Relaxed structures: P-3m1 BaMg2Bi2(10-11) on Pmc21 ScAlN2(100) [wurtzite (11-20)]

2 cells of BaMg2Bi2(10-11) on 3 of ScAlN2(100), with [1-210] along [001]; the film is strained by +1.5% and −4.2% in the plane and +0.7% along its normal. The learned potential PET-MAD placed the film on the substrate, for up to three pairs of terminations. DFT then relaxed up to 6 Å on each side of the interface, with the rest of the substrate held and the rest of the film rigid, and the same atoms of each slab alone.

The interface (36 Al, 12 Ba, 24 Bi, 24 Mg, 72 N and 36 Sc atoms), relaxed in r2SCAN+rVV10:
204
Lattice="4.9339 0 0 0 17.7466 0 0 0 53.76" pbc="T T F"
Sc 2.434 1.011 6.59
Sc 4.901 4.91 6.591
Sc 2.434 6.927 6.59
Sc 4.901 10.825 6.591
Sc 2.434 12.842 6.59
Sc 4.901 16.741 6.591
N 4.542 0.983 6.726
N 2.078 4.938 6.726
N 4.542 6.899 6.726
N 2.078 10.853 6.726
N 4.542 12.814 6.726
N 2.078 16.769 6.726
N 1.951 2.125 8.228
N 4.422 3.794 8.228
N 1.951 8.04 8.228
N 4.422 9.709 8.228
N 1.951 13.956 8.228
N 4.422 15.625 8.228
Al 0.052 1.985 8.27
Al 2.521 3.933 8.269
Al 0.052 7.901 8.27
Al 2.521 9.849 8.269
Al 0.052 13.816 8.27
Al 2.521 15.764 8.269
Sc 2.454 1.039 9.93
Sc 4.924 4.878 9.932
Sc 2.454 6.955 9.93
Sc 4.924 10.793 9.932
Sc 2.454 12.87 9.93
Sc 4.924 16.709 9.932
N 4.621 1.086 9.956
N 2.154 4.832 9.957
N 4.621 7.002 9.956
N 2.154 10.748 9.957
N 4.621 12.917 9.956
N 2.154 16.663 9.957
Al 0.092 2.013 11.594
N 1.97 2.132 11.594
N 4.437 3.784 11.594
Al 2.559 3.903 11.594
Al 0.092 7.928 11.594
N 1.97 8.047 11.594
N 4.437 9.7 11.594
Al 2.559 9.818 11.594
Al 0.092 13.844 11.594
N 1.97 13.963 11.594
N 4.437 15.615 11.594
Al 2.559 15.734 11.594
Sc 2.464 1.038 13.255
N 4.626 1.085 13.255
N 2.159 4.83 13.255
Sc 4.931 4.878 13.255
Sc 2.464 6.953 13.255
N 4.626 7.001 13.255
N 2.159 10.746 13.255
Sc 4.931 10.793 13.255
Sc 2.464 12.869 13.255
N 4.626 12.917 13.255
N 2.159 16.661 13.255
Sc 4.931 16.709 13.255
Al 0.092 2.013 14.916
N 1.97 2.132 14.916
N 4.437 3.784 14.916
Al 2.559 3.903 14.916
Al 0.092 7.928 14.916
N 1.97 8.047 14.916
N 4.437 9.7 14.916
Al 2.559 9.818 14.916
Al 0.092 13.844 14.916
N 1.97 13.963 14.916
N 4.437 15.615 14.916
Al 2.559 15.734 14.916
Sc 2.464 1.038 16.577
N 4.626 1.085 16.577
N 2.159 4.83 16.577
Sc 4.931 4.878 16.577
Sc 2.464 6.953 16.577
N 4.626 7.001 16.577
N 2.159 10.746 16.577
Sc 4.931 10.793 16.577
Sc 2.464 12.869 16.577
N 4.626 12.917 16.577
N 2.159 16.661 16.577
Sc 4.931 16.709 16.577
Al 0.092 2.013 18.238
N 1.97 2.132 18.238
N 4.437 3.784 18.238
Al 2.559 3.903 18.238
Al 0.092 7.928 18.238
N 1.97 8.047 18.238
N 4.437 9.7 18.238
Al 2.559 9.818 18.238
Al 0.092 13.844 18.238
N 1.97 13.963 18.238
N 4.437 15.615 18.238
Al 2.559 15.734 18.238
Sc 2.464 1.038 19.899
N 4.626 1.085 19.899
N 2.159 4.83 19.899
Sc 4.931 4.878 19.899
Sc 2.464 6.953 19.899
N 4.626 7.001 19.899
N 2.159 10.746 19.899
Sc 4.931 10.793 19.899
Sc 2.464 12.869 19.899
N 4.626 12.917 19.899
N 2.159 16.661 19.899
Sc 4.931 16.709 19.899
Al 0.105 2.031 21.549
Al 2.57 3.892 21.547
Al 0.1 7.944 21.481
N 4.436 15.609 21.541
Al 2.563 15.711 21.47
N 1.985 2.123 21.556
N 4.452 3.799 21.563
N 1.979 8.035 21.57
N 4.453 9.736 21.613
Al 2.554 9.812 21.587
Al 0.083 13.841 21.573
N 1.978 13.925 21.607
N 4.604 6.932 23.058
N 2.127 16.697 23.054
N 4.623 1.137 23.211
N 2.161 4.785 23.214
Sc 2.48 6.882 23.248
Sc 0.015 16.816 23.162
Sc 2.476 1.071 23.27
Sc 0.018 4.839 23.267
N 2.127 10.72 23.278
Sc 4.877 10.825 23.348
Sc 2.427 12.8 23.281
N 4.591 12.964 23.286
Al 0.197 8.114 24.329
Al 2.689 15.537 24.326
Al 0.149 2.059 24.827
Al 2.595 3.781 24.787
Al 0.108 14.088 24.798
N 4.385 15.795 24.783
N 1.969 2.079 24.914
N 4.431 3.778 24.92
N 1.885 7.955 24.863
N 4.381 9.613 24.907
Al 2.553 9.664 24.879
N 1.953 14.001 24.901
Mg 2.237 13.189 26.787
Mg 4.738 4.163 26.88
Bi 2.257 5.5 27.328
Ba 2.246 16.904 27.392
Ba 4.768 8.076 27.493
Bi 2.247 10.495 27.725
Bi 4.675 14.355 27.667
Bi 4.702 1.456 27.843
Mg 2.247 2.855 28.715
Mg 4.715 11.741 28.762
Mg 2.247 5.777 30.288
Mg 4.714 14.694 30.496
Bi 4.714 7.207 31.061
Bi 2.247 16.109 31.096
Ba 4.714 0.795 31.347
Ba 2.248 9.659 31.332
Bi 2.247 3.224 31.671
Bi 4.714 12.098 31.671
Mg 4.713 4.641 32.501
Mg 2.246 13.514 32.501
Mg 4.716 7.605 34.055
Mg 2.249 16.478 34.055
Bi 4.714 0.149 34.885
Bi 2.247 9.023 34.885
Ba 2.247 2.604 35.166
Ba 4.714 11.478 35.166
Bi 4.714 5.058 35.448
Bi 2.247 13.931 35.448
Mg 2.246 6.475 36.278
Mg 4.713 15.348 36.278
Mg 4.716 0.565 37.832
Mg 2.249 9.438 37.832
Bi 2.247 1.983 38.662
Bi 4.714 10.856 38.662
Ba 4.714 4.438 38.943
Ba 2.247 13.311 38.943
Bi 2.247 6.891 39.225
Bi 4.714 15.765 39.225
Mg 4.713 8.308 40.055
Mg 2.246 17.181 40.055
Mg 2.249 2.399 41.609
Mg 4.716 11.272 41.609
Bi 4.714 3.816 42.439
Bi 2.247 12.69 42.439
Ba 2.247 6.271 42.72
Ba 4.714 15.145 42.72
Bi 4.714 8.742 43.039
Bi 2.247 17.616 43.039
Mg 4.716 1.293 43.901
Mg 2.249 10.166 43.901
Mg 4.724 4.321 45.359
Mg 2.257 13.194 45.359
Bi 2.255 5.708 46.221
Bi 4.722 14.581 46.221
Ba 4.721 8.095 46.551
Ba 2.254 16.968 46.551
Bi 4.721 1.703 46.876
Bi 2.254 10.577 46.876
Mg 2.253 3.115 47.166
Mg 4.72 11.989 47.166

The strained slab of P-3m1 BaMg2Bi2(10-11) alone (12 Ba, 24 Bi and 24 Mg atoms), relaxed in r2SCAN+rVV10:
60
Lattice="4.9339 0 0 0 17.7466 0 0 0 33.6" pbc="T T F"
Mg 4.709 3.909 6.722
Mg 2.242 12.781 6.722
Bi 2.242 5.325 6.99
Bi 4.709 14.198 6.989
Ba 4.709 7.778 7.331
Ba 2.243 16.651 7.332
Bi 4.709 1.287 7.613
Bi 2.243 10.16 7.613
Mg 2.243 2.688 8.509
Mg 4.71 11.561 8.509
Mg 2.244 5.732 9.975
Mg 4.71 14.605 9.975
Bi 4.711 7.149 10.812
Bi 2.244 16.022 10.812
Ba 4.711 0.737 11.132
Ba 2.244 9.611 11.132
Bi 2.244 3.193 11.414
Bi 4.711 12.067 11.414
Mg 4.711 4.61 12.243
Mg 2.244 13.483 12.243
Mg 4.713 7.574 13.798
Mg 2.246 16.447 13.798
Bi 4.712 0.118 14.628
Bi 2.245 8.992 14.628
Ba 2.244 2.573 14.909
Ba 4.711 11.447 14.909
Bi 4.711 5.027 15.191
Bi 2.244 13.9 15.191
Mg 2.244 6.444 16.02
Mg 4.711 15.317 16.02
Mg 4.713 0.534 17.575
Mg 2.246 9.407 17.575
Bi 2.245 1.952 18.405
Bi 4.712 10.825 18.405
Ba 4.711 4.407 18.686
Ba 2.244 13.28 18.686
Bi 2.244 6.86 18.968
Bi 4.711 15.734 18.968
Mg 4.711 8.277 19.797
Mg 2.244 17.15 19.797
Mg 2.246 2.367 21.352
Mg 4.713 11.241 21.352
Bi 4.712 3.785 22.182
Bi 2.245 12.659 22.182
Ba 2.244 6.24 22.463
Ba 4.711 15.114 22.463
Bi 4.711 8.711 22.781
Bi 2.244 17.584 22.781
Mg 4.713 1.262 23.644
Mg 2.246 10.135 23.644
Mg 4.721 4.29 25.102
Mg 2.254 13.163 25.102
Bi 2.252 5.677 25.964
Bi 4.719 14.55 25.964
Ba 4.718 8.064 26.293
Ba 2.251 16.937 26.293
Bi 4.718 1.672 26.618
Bi 2.251 10.546 26.618
Mg 2.25 3.084 26.908
Mg 4.717 11.958 26.908

The interface (36 Al, 12 Ba, 24 Bi, 24 Mg, 72 N and 36 Sc atoms), relaxed in r2SCAN+rVV10:
204
Lattice="4.9339 0 0 0 17.7466 0 0 0 56" pbc="T T F"
N 1.918 2.082 7.522
N 4.385 3.836 7.522
N 1.918 7.997 7.522
N 4.385 9.751 7.522
N 1.918 13.913 7.522
N 4.385 15.666 7.522
Al 0.166 2.229 7.831
Al 2.633 3.689 7.831
Al 0.166 8.144 7.831
Al 2.633 9.604 7.831
Al 0.166 14.06 7.831
Al 2.633 15.52 7.831
Sc 2.455 1.004 9.139
Sc 4.923 4.914 9.14
Sc 2.455 6.919 9.139
Sc 4.923 10.83 9.14
Sc 2.455 12.835 9.139
Sc 4.923 16.745 9.14
N 4.599 1.103 9.226
N 2.132 4.816 9.226
N 4.599 7.018 9.226
N 2.132 10.731 9.226
N 4.599 12.934 9.226
N 2.132 16.647 9.226
N 1.971 2.114 10.829
N 4.437 3.802 10.828
N 1.971 8.029 10.829
N 4.437 9.717 10.828
N 1.971 13.945 10.829
N 4.437 15.633 10.828
Al 0.088 2.025 10.88
Al 2.554 3.891 10.88
Al 0.088 7.941 10.88
Al 2.554 9.806 10.88
Al 0.088 13.856 10.88
Al 2.554 15.722 10.88
Sc 2.464 1.038 12.508
N 4.626 1.085 12.508
N 2.159 4.83 12.508
Sc 4.931 4.878 12.508
Sc 2.464 6.953 12.508
N 4.626 7.001 12.508
N 2.159 10.746 12.508
Sc 4.931 10.793 12.508
Sc 2.464 12.869 12.508
N 4.626 12.917 12.508
N 2.159 16.661 12.508
Sc 4.931 16.709 12.508
Al 0.092 2.013 14.168
N 1.97 2.132 14.168
N 4.437 3.784 14.168
Al 2.559 3.903 14.168
Al 0.092 7.928 14.168
N 1.97 8.047 14.168
N 4.437 9.7 14.168
Al 2.559 9.818 14.168
Al 0.092 13.844 14.168
N 1.97 13.963 14.168
N 4.437 15.615 14.168
Al 2.559 15.734 14.168
Sc 2.464 1.038 15.829
N 4.626 1.085 15.829
N 2.159 4.83 15.829
Sc 4.931 4.878 15.829
Sc 2.464 6.953 15.829
N 4.626 7.001 15.829
N 2.159 10.746 15.829
Sc 4.931 10.793 15.829
Sc 2.464 12.869 15.829
N 4.626 12.917 15.829
N 2.159 16.661 15.829
Sc 4.931 16.709 15.829
Al 0.092 2.013 17.49
N 1.97 2.132 17.49
N 4.437 3.784 17.49
Al 2.559 3.903 17.49
Al 0.092 7.928 17.49
N 1.97 8.047 17.49
N 4.437 9.7 17.49
Al 2.559 9.818 17.49
Al 0.092 13.844 17.49
N 1.97 13.963 17.49
N 4.437 15.615 17.49
Al 2.559 15.734 17.49
Sc 2.464 1.038 19.151
N 4.626 1.085 19.151
N 2.159 4.83 19.151
Sc 4.931 4.878 19.151
Sc 2.464 6.953 19.151
N 4.626 7.001 19.151
N 2.159 10.746 19.151
Sc 4.931 10.793 19.151
Sc 2.464 12.869 19.151
N 4.626 12.917 19.151
N 2.159 16.661 19.151
Sc 4.931 16.709 19.151
Al 0.092 2.013 20.812
N 1.97 2.132 20.812
N 4.437 3.784 20.812
Al 2.559 3.903 20.812
Al 0.092 7.928 20.812
N 1.97 8.047 20.812
N 4.437 9.7 20.812
Al 2.559 9.818 20.812
Al 0.092 13.844 20.812
N 1.97 13.963 20.812
N 4.437 15.615 20.812
Al 2.559 15.734 20.812
N 4.607 1.081 22.389
N 2.145 4.831 22.448
N 2.142 10.749 22.412
Sc 2.459 1.031 22.459
Sc 4.915 4.868 22.494
Sc 2.446 6.946 22.48
N 4.614 6.984 22.466
Sc 4.925 10.805 22.458
Sc 2.443 12.87 22.513
N 4.614 12.916 22.474
N 2.147 16.653 22.493
Sc 4.904 16.698 22.508
Al 0.062 2.008 24.025
N 1.939 2.143 24.134
Al 2.522 3.935 24.125
Al 0.065 7.911 24.115
N 4.41 9.679 24.107
Al 2.531 9.847 24.069
N 4.411 3.798 24.209
N 1.956 8.036 24.175
Al 0.06 13.777 24.19
N 1.947 13.945 24.214
N 4.417 15.568 24.183
Al 2.533 15.71 24.152
N 4.489 0.848 25.373
N 2.049 10.933 25.508
Sc 2.506 0.984 25.703
N 2.043 4.954 25.652
Sc 0.025 10.779 25.715
Sc 2.392 6.949 25.825
N 4.581 6.974 25.763
N 4.548 12.774 25.77
N 2.123 16.681 25.787
Sc 4.864 16.703 25.796
Sc 4.915 4.903 25.879
Sc 2.433 12.867 25.889
Mg 4.728 7.646 27.705
Mg 2.25 16.47 27.826
Bi 2.232 9.122 28.409
Bi 4.671 0.287 28.675
Ba 2.197 2.806 29.045
Ba 4.683 11.69 28.959
Bi 4.668 5.148 29.187
Bi 2.215 13.996 29.168
Mg 2.206 6.581 30
Mg 4.679 15.42 30.044
Mg 2.206 9.437 31.491
Mg 4.662 0.6 31.615
Bi 2.199 2.022 32.429
Bi 4.673 10.865 32.365
Ba 4.67 4.49 32.694
Ba 2.207 13.34 32.686
Bi 2.205 6.918 32.976
Bi 4.672 15.792 32.976
Mg 4.671 8.335 33.805
Mg 2.204 17.209 33.805
Mg 2.207 2.426 35.36
Mg 4.674 11.299 35.36
Bi 4.673 3.844 36.19
Bi 2.205 12.717 36.19
Ba 2.205 6.299 36.471
Ba 4.672 15.172 36.471
Bi 4.672 8.752 36.753
Bi 2.205 17.625 36.753
Mg 4.671 1.295 37.582
Mg 2.204 10.169 37.582
Mg 4.674 4.259 39.136
Mg 2.207 13.133 39.136
Bi 2.205 5.677 39.967
Bi 4.673 14.55 39.967
Ba 4.672 8.132 40.248
Ba 2.205 17.005 40.248
Bi 4.672 1.712 40.53
Bi 2.205 10.585 40.53
Mg 2.204 3.129 41.359
Mg 4.671 12.002 41.359
Mg 2.207 6.093 42.913
Mg 4.674 14.966 42.913
Bi 4.673 7.51 43.744
Bi 2.205 16.384 43.744
Ba 4.672 1.092 44.025
Ba 2.205 9.966 44.025
Bi 2.205 3.563 44.343
Bi 4.672 12.436 44.343
Mg 4.674 4.987 45.206
Mg 2.207 13.861 45.206
Mg 4.682 8.015 46.664
Mg 2.215 16.888 46.664
Bi 4.68 0.529 47.526
Bi 2.213 9.402 47.526
Ba 2.212 2.916 47.855
Ba 4.679 11.789 47.855
Bi 4.679 5.397 48.18
Bi 2.212 14.271 48.18
Mg 2.211 6.81 48.47
Mg 4.678 15.683 48.47
